Relaxed crystal structures

Sr4BiO7 (P21), relaxed in r2SCAN:
{"group": "P2_1", "cell": {"a": 7.071, "b": 6.048, "c": 9.211, "beta": 99.96}, "sites": [["Sr", "2a", -0.0002, 0, 0.3804], ["Sr", "2a", 0.1154, 0.5426, 0.0794], ["Sr", "2a", 0.4024, 0.4969, 0.4404], ["Sr", "2a", 0.4899, 0.491, 0.871], ["Bi", "2a", 0.2435, 0.003, 0.7524], ["O", "2a", 0.0482, 0.4387, 0.3353], ["O", "2a", 0.166, 0.2997, 0.8631], ["O", "2a", 0.2151, 0.8376, 0.9447], ["O", "2a", 0.2643, 0.1899, 0.5663], ["O", "2a", 0.3185, 0.8838, 0.3209], ["O", "2a", 0.3231, 0.7133, 0.6491], ["O", "2a", 0.4615, 0.551, 0.1601]]}

Sr8Bi4H2O (I4/mmm), relaxed in r2SCAN:
{"group": "I4/mmm", "cell": {"a": 4.977, "c": 36.259}, "sites": [["Sr", "4c", 0, 0.5, 0], ["Sr", "4d", 0, 0.5, 0.25], ["Sr", "4e", 0, 0, 0.0828], ["Sr", "4e", 0, 0, 0.3395], ["Bi", "4e", 0, 0, 0.1789], ["Bi", "4e", 0, 0, 0.4326], ["O", "2a", 0, 0, 0], ["H", "4e", 0, 0, 0.2714]]}

Sr8Bi4OF2 (I4/mmm), relaxed in r2SCAN:
{"group": "I4/mmm", "cell": {"a": 4.98, "c": 36.362}, "sites": [["Sr", "4c", 0, 0.5, 0], ["Sr", "4d", 0, 0.5, 0.25], ["Sr", "4e", 0, 0, 0.0824], ["Sr", "4e", 0, 0, 0.3399], ["Bi", "4e", 0, 0, 0.1779], ["Bi", "4e", 0, 0, 0.4328], ["O", "2a", 0, 0, 0], ["F", "4e", 0, 0, 0.2712]]}

Sr2BiRhO6 (C2/m), relaxed in r2SCAN:
{"group": "C2/m", "cell": {"a": 9.887, "b": 5.711, "c": 5.862, "beta": 125.29}, "sites": [["Sr", "4i", 0.2457, 0, 0.7346], ["Bi", "2a", 0, 0, 0], ["Rh", "2d", 0, 0.5, 0.5], ["O", "4i", 0.2582, 0, 0.1674], ["O", "8j", 0.0535, 0.2553, 0.3098]]}

Sr2BiVO6 (Cmc21), relaxed in r2SCAN:
{"group": "Cmc2_1", "cell": {"a": 9.413, "b": 12.298, "c": 5.718}, "sites": [["Sr", "8b", 0.1968, 0.1094, 0], ["Bi", "4a", 0, 0.4163, 0.018], ["V", "4a", 0, 0.1847, 0.4513], ["O", "4a", 0, 0.0553, 0.3366], ["O", "4a", 0, 0.1877, 0.7508], ["O", "8b", 0.1433, 0.4951, 0.7573], ["O", "8b", 0.1474, 0.2456, 0.3351]]}

Sr2GdBiO6 (P21/c), relaxed in r2SCAN:
{"group": "P2_1/c", "cell": {"a": 5.919, "b": 6.056, "c": 10.296, "beta": 124.9}, "sites": [["Sr", "4e", 0.2616, 0.0452, 0.7498], ["Gd", "2a", 0, 0, 0], ["Bi", "2d", 0.5, 0, 0.5], ["O", "4e", 0.165, 0.0349, 0.2605], ["O", "4e", 0.2632, 0.6967, 0.0489], ["O", "4e", 0.3601, 0.215, 0.0527]]}

TlSr2BiO6 (C2/m), relaxed in r2SCAN:
{"group": "C2/m", "cell": {"a": 10.281, "b": 5.923, "c": 5.99, "beta": 125.02}, "sites": [["Tl", "2a", 0, 0, 0], ["Sr", "4i", 0.2489, 0, 0.7314], ["Bi", "2d", 0, 0.5, 0.5], ["O", "4i", 0.2614, 0, 0.1584], ["O", "8j", 0.0609, 0.2547, 0.3207]]}

KSr2BiO5 (Immm), relaxed in r2SCAN:
{"group": "Immm", "cell": {"a": 4.211, "b": 6.242, "c": 11.649}, "sites": [["K", "2a", 0, 0, 0], ["Sr", "4j", 0.5, 0, 0.2786], ["Bi", "2c", 0.5, 0.5, 0], ["O", "2d", 0.5, 0, 0.5], ["O", "8l", 0, 0.2238, 0.3654]]}

RbSr2BiO5 (Immm), relaxed in r2SCAN:
{"group": "Immm", "cell": {"a": 4.237, "b": 6.325, "c": 11.593}, "sites": [["Rb", "2a", 0, 0, 0], ["Sr", "4j", 0.5, 0, 0.2779], ["Bi", "2c", 0.5, 0.5, 0], ["O", "2d", 0.5, 0, 0.5], ["O", "8l", 0, 0.2203, 0.3642]]}
